Relaxed surfaces of KIn2 (Imma)

Miller indices refer to the conventional cell with roughly a = 5.2 Å, b = 8.8 Å, c = 8.4 Å. A slab's termination, or an adsorbate's site, needn't be the most stable one. Unless it was free, the lattice is the bulk crystal's, which may come from another functional.

A (011) slab (12 In and 6 K atoms), relaxed in r2SCAN+rVV10:
18
Lattice="5.05 0 0 2.525 6.0822 0 0 0 31.587" pbc="T T F"
K 5.05 1.752 7.601
In 5.05 5.334 8.346
In 2.525 4.172 9.109
In 2.525 1.477 10.228
In 5.05 0.262 11.282
K 5.05 3.844 11.73
K 2.525 1.685 13.85
In 2.525 5.297 14.13
In 5.05 4.217 15.282
In 5.05 1.352 16.305
In 2.525 0.272 17.457
K 2.525 3.884 17.737
K 5.05 1.725 19.857
In 5.05 5.307 20.305
In 2.525 4.092 21.359
In 2.525 1.397 22.478
In 5.05 0.234 23.241
K 5.05 3.817 23.986

A (112) slab (20 In and 10 K atoms), relaxed in r2SCAN+rVV10:
30
Lattice="6.5855 0 0 -2.9992 9.24 0 0 0 29.3755" pbc="T T F"
K -0.126 0.692 7.823
In 5.102 3.93 8.029
In 3.189 6.006 8.606
K -0.038 7.437 8.781
In 3.212 1.976 8.929
In 1.182 4.058 9.224
In 3.429 7.761 10.912
In 4.385 0.573 11.259
K 4.736 4.347 11.536
In 1.444 5.615 11.831
K 1.088 1.772 11.929
In -0.546 7.778 12.377
In 4.343 1.838 13.97
In 2.338 4.049 14.304
K 2.658 7.824 14.344
K -0.915 5.299 15.032
In -0.595 9.074 15.071
In 0.399 2.045 15.405
In 2.289 5.345 16.998
K 3.654 2.111 17.446
In 0.299 7.508 17.544
K 3.593 8.776 17.84
In 0.357 3.31 18.117
In -1.685 5.362 18.463
In 0.562 9.065 20.151
In 1.53 1.907 20.447
K 1.781 5.686 20.594
In -1.446 7.117 20.77
In 3.226 9.193 21.347
K 4.868 3.192 21.552
